Relaxed structures: Fm-3m Al(111) on Fd-3m MgCu2(111)

3 cells of Al(111) on 1 of MgCu2(111), with [11-2] along [10-1]; the film is strained by +0.7% and +0.7% in the plane and −0.4% along its normal. The learned potential PET-MAD placed the film on the substrate, for up to three pairs of terminations. DFT then relaxed up to 6 Å on each side of the interface, with the rest of the substrate held and the rest of the film rigid, and the same atoms of each slab alone.

The interface (Al18Cu12Mg6), relaxed in r2SCAN+rVV10:
36
Lattice="4.9071 0 0 -2.4536 4.2497 0 0 0 38.4" pbc="T T F"
Mg 2.45 4.249 7.326
Cu -0.001 2.834 7.743
Mg 2.452 1.415 8.257
Cu -0.002 1.418 9.735
Cu -1.229 3.538 9.734
Cu 1.224 3.542 9.736
Mg 2.453 1.416 11.252
Cu 2.453 4.249 11.725
Mg 0 2.833 12.208
Cu 1.228 0.702 13.717
Cu 3.682 0.707 13.715
Cu 2.458 2.832 13.715
Mg 0.005 2.831 15.23
Cu 2.455 1.418 15.713
Mg 0.001 0 16.192
Cu 1.203 2.101 17.726
Cu -1.241 2.167 17.731
Cu 0.039 4.248 17.731
Al 0.001 0.013 19.086
Al 2.451 1.42 19.801
Al 0.003 2.835 19.794
Al 4.093 1.402 21.99
Al 1.652 2.864 21.995
Al -0.836 4.246 21.99
Al 0.805 1.398 24.303
Al 3.258 2.814 24.303
Al 0.805 4.231 24.303
Al 2.44 1.398 26.59
Al -0.013 2.814 26.59
Al 2.44 4.231 26.59
Al 4.081 1.393 28.874
Al 1.628 2.81 28.874
Al -0.826 4.226 28.874
Al 0.811 1.387 31.182
Al 3.265 2.804 31.182
Al 0.811 4.22 31.182

The strained slab of Fm-3m Al(111) alone (Al18), relaxed in r2SCAN+rVV10:
18
Lattice="4.9071 0 0 -2.4536 4.2497 0 0 0 25.6" pbc="T T F"
Al 0.014 0.031 6.98
Al 2.468 1.448 6.98
Al 0.014 2.864 6.98
Al 1.635 0.008 9.318
Al -0.818 1.424 9.318
Al 1.635 2.841 9.318
Al 3.273 0.011 11.656
Al 0.82 1.428 11.656
Al -1.634 2.845 11.656
Al 0.002 0.011 13.944
Al 2.456 1.428 13.944
Al 0.002 2.845 13.944
Al 1.643 0.007 16.227
Al -0.811 1.423 16.227
Al 1.643 2.84 16.227
Al 3.28 0.001 18.536
Al 0.826 1.418 18.536
Al -1.627 2.834 18.536

The interface (Al18Cu12Mg6), relaxed in r2SCAN+rVV10:
36
Lattice="4.9071 0 0 -2.4536 4.2497 0 0 0 38.4" pbc="T T F"
Cu 2.451 0.022 7.431
Cu 1.243 2.114 7.431
Cu 3.661 2.115 7.432
Mg 2.452 4.248 8.721
Cu -0.001 2.834 9.344
Mg 2.454 1.415 9.846
Cu 0.001 1.415 11.314
Cu -1.228 3.543 11.314
Cu 1.23 3.544 11.313
Mg 2.461 1.419 12.805
Cu 0.008 0.002 13.311
Mg 0.006 2.839 13.802
Cu 1.263 0.725 15.292
Cu 3.673 0.735 15.29
Cu 2.459 2.816 15.297
Mg 0.011 2.846 16.787
Mg 0.012 0.015 17.411
Cu 2.461 1.428 17.527
Al 1.702 0.013 19.597
Al -0.841 1.479 19.601
Al 1.619 2.793 19.594
Al 3.268 0 21.9
Al 0.816 1.401 21.903
Al 3.26 2.826 21.894
Al 2.424 1.372 24.195
Al -0.03 2.789 24.195
Al 2.423 4.205 24.195
Al 4.059 1.372 26.482
Al 1.606 2.789 26.482
Al -0.848 4.205 26.482
Al 0.793 1.368 28.766
Al 3.246 2.784 28.766
Al 0.793 4.201 28.766
Al 2.43 1.362 31.074
Al -0.024 2.778 31.074
Al 2.43 4.195 31.074
